Relaxed surfaces of AcAsS (Pnma)

Miller indices refer to the conventional cell with roughly a = 5.9 Å, b = 5.9 Å, c = 18.3 Å. A slab's termination, or an adsorbate's site, needn't be the most stable one. Unless it was free, the lattice is the bulk crystal's, which may come from another functional.

A (001) slab (8 Ac, 8 As and 8 S atoms), relaxed in r2SCAN:
24
Lattice="5.9112 0 0 0 5.9496 0 0 0 31.7717" pbc="T T F"
S 1.478 0.052 7.89
S 4.433 3.024 7.946
Ac 4.433 0.06 8.591
Ac 1.478 3.033 8.793
As 3.177 4.742 11.295
As 5.69 4.742 11.295
As 0.218 1.228 11.381
As 2.738 1.228 11.381
Ac 4.433 2.907 13.93
Ac 1.478 5.873 14.071
S 1.478 2.918 14.659
S 4.433 5.89 14.772
S 4.433 2.915 17
S 1.478 5.893 17.112
Ac 1.478 2.898 17.7
Ac 4.433 5.882 17.841
As 0.218 4.202 20.391
As 2.738 4.202 20.391
As 3.177 1.767 20.476
As 5.69 1.767 20.476
Ac 1.478 0.058 22.979
Ac 4.433 3.035 23.18
S 4.433 0.05 23.826
S 1.478 3.027 23.882

A (101) slab (16 Ac, 16 As and 16 S atoms), relaxed in r2SCAN:
48
Lattice="5.9112 0 0 0 19.1474 0 0 0 25.6449" pbc="T T F"
S 1.478 13.225 8.073
S 4.433 3.674 8.182
Ac 4.433 13.835 8.211
Ac 1.478 4.307 8.325
As 3.176 7.305 8.846
As 5.691 7.305 8.846
As 3.183 16.943 8.837
As 5.683 16.943 8.837
S 4.433 11.024 8.884
S 1.478 1.506 9.017
Ac 1.478 10.31 9.034
Ac 4.433 0.798 9.174
Ac 1.478 14.709 10.794
Ac 4.433 5.192 10.943
As 0.222 8.136 11.117
As 2.734 8.136 11.117
S 4.433 14.005 11.079
S 1.478 4.494 11.194
As 0.213 17.641 11.157
As 2.742 17.641 11.157
S 1.478 11.759 11.668
S 4.433 2.235 11.789
Ac 4.433 11.03 11.914
Ac 1.478 1.515 12.045
Ac 4.433 15.784 13.6
Ac 1.478 6.269 13.731
S 1.478 15.064 13.856
S 4.433 5.539 13.977
As 3.177 9.163 14.528
As 5.689 9.163 14.528
S 4.433 12.805 14.451
As 3.169 18.805 14.488
As 5.698 18.805 14.488
S 1.478 3.294 14.566
Ac 1.478 12.107 14.701
Ac 4.433 2.59 14.85
Ac 1.478 16.501 16.471
Ac 4.433 6.989 16.611
S 4.433 15.793 16.627
As 0.228 0.356 16.808
As 2.728 0.356 16.808
S 1.478 6.275 16.761
As 0.22 9.994 16.799
As 2.735 9.994 16.799
Ac 4.433 12.992 17.319
Ac 1.478 3.463 17.434
S 1.478 13.624 17.463
S 4.433 4.074 17.572

A (100) slab (16 Ac, 16 As and 16 S atoms), relaxed in r2SCAN:
48
Lattice="5.9112 0 0 0 18.1996 0 0 0 27.1682" pbc="T T F"
As 3.179 9.09 8.007
As 5.688 9.09 8.007
Ac 1.478 11.765 9.018
S 1.478 14.917 8.981
S 4.433 3.302 9.105
S 4.433 12.553 9.104
S 1.478 5.645 9.244
Ac 4.433 6.414 9.174
Ac 4.433 15.383 9.267
Ac 1.478 2.813 9.396
As 0.213 9.133 10.418
As 2.743 9.133 10.418
As 3.178 0.039 10.818
As 5.688 0.039 10.818
Ac 4.433 11.637 11.977
S 1.478 12.417 12.002
Ac 1.478 15.455 12.034
S 4.433 5.776 12.137
Ac 1.478 6.549 12.12
S 4.433 14.75 12.072
Ac 4.433 2.731 12.196
S 1.478 3.437 12.204
As 0.217 18.162 13.253
As 2.739 18.162 13.253
As 3.172 9.062 13.915
As 5.694 9.062 13.915
Ac 1.478 11.831 14.972
S 4.433 12.536 14.964
S 1.478 14.876 15.031
Ac 4.433 15.649 15.048
S 1.478 5.65 15.096
Ac 4.433 6.355 15.134
Ac 1.478 2.537 15.191
S 4.433 3.317 15.166
As 0.223 9.139 16.351
As 2.733 9.139 16.351
As 3.168 0.034 16.75
As 5.699 0.034 16.75
Ac 4.433 11.913 17.772
Ac 1.478 6.283 17.901
S 4.433 14.745 17.924
Ac 1.478 15.514 17.995
Ac 4.433 2.665 18.15
S 1.478 3.453 18.064
S 1.478 12.402 18.064
S 4.433 5.817 18.187
As 0.223 18.19 19.161
As 2.732 18.19 19.161
